Crystal record: TaCr2InB4 (Pmmm)

This crystal was modelled from VCr2AlB4 (Pmmm; itself a constructed crystal) by replacing Al by In, then replacing V by Ta.

How was it computed?
The geometry is from r2SCAN (our DFT code, 500 eV cutoff) under symmetry constraints. Values from the hybrid HSE06 (our DFT code) and PBEsol (our DFT code) follow a separate relaxation.

Computing times, on virtual CPUs of a shared AMD EPYC server
Method | k-points | One run
r2SCAN (our DFT code) | 14×14×5 | 78 s on 1 CPU
r2SCAN (VASP) | 14×14×5 | not given
PBEsol (our DFT code) | 14×14×5 | 48 s on 1 CPU
r2SCAN+rVV10 (our DFT code) | 14×14×5 | 51 s on 1 CPU
HSE06 (our DFT code) | 11×11×4 | 48 s on 4 CPUs
RPA@r2SCAN (VASP) | n/a | not given
One run is the wall time to compute the 8-atom cell from scratch, at fixed geometry with those k-points, plus any analysis of its bands, orbitals and charges, which differs between methods. The RPA's time for a cell covers about twenty starts of its program, on the primitive cell and several k-meshes, which count as one run.

The properties listed below are for a state with no moment on Cr. HSE06 tends to make a metal's bands too wide and its moments too large, so a GGA is often nearer to measurement. The density of states is a broadened average over interpolated bands, and can be 20% or more from the value at the Fermi level itself.

Where are the atoms?
data_TaCr2InB4
_symmetry_space_group_name_H-M 'Pmmm'
_symmetry_Int_Tables_number 47
_cell_length_a 3.012
_cell_length_b 3.079
_cell_length_c 8.791
_cell_angle_alpha 90
_cell_angle_beta 90
_cell_angle_gamma 90
loop_
_atom_site_label
_atom_site_fract_x
_atom_site_fract_y
_atom_site_fract_z
B1 0 0.5 0.2134
B2 0.5 0.5 0.109
In1 0 0.5 0.5
Ta1 0 0 0
Cr1 0.5 0 0.278

What does the calculation predict?
Property | r2SCAN | HSE06 | PBEsol
Formation energy (eV/atom) | −0.309 | −0.116 | −0.408
Volume per atom (Å³) | 10.19 | 10.05 | 10.07
Bulk modulus (GPa) | n/a | n/a | 222
Density of states at E_F (states/eV per atom) | 0.45 | 0.29 | 0.48
Shear modulus (GPa) | n/a | n/a | 111
Debye temperature from elasticity (K) | n/a | n/a | 537

It has no band gap in r2SCAN, and the states at the Fermi level are mainly Cr d. It has none in HSE06 either.

What is known of its stability?
At 0 K, PBEsol finds no imaginary vibration at the zone centre. The RPA's numerical error is about 5 meV per atom in a crystal with a clear gap and 15 in one without, or at times three times that, so it doesn't resolve smaller differences. Its formation energies count from magnetic elements whose own energies can be 0.1 to 0.2 eV per atom off. In RPA@r2SCAN (VASP), at the r2SCAN geometry, this crystal's formation energy from the elements is −0.372 eV/atom.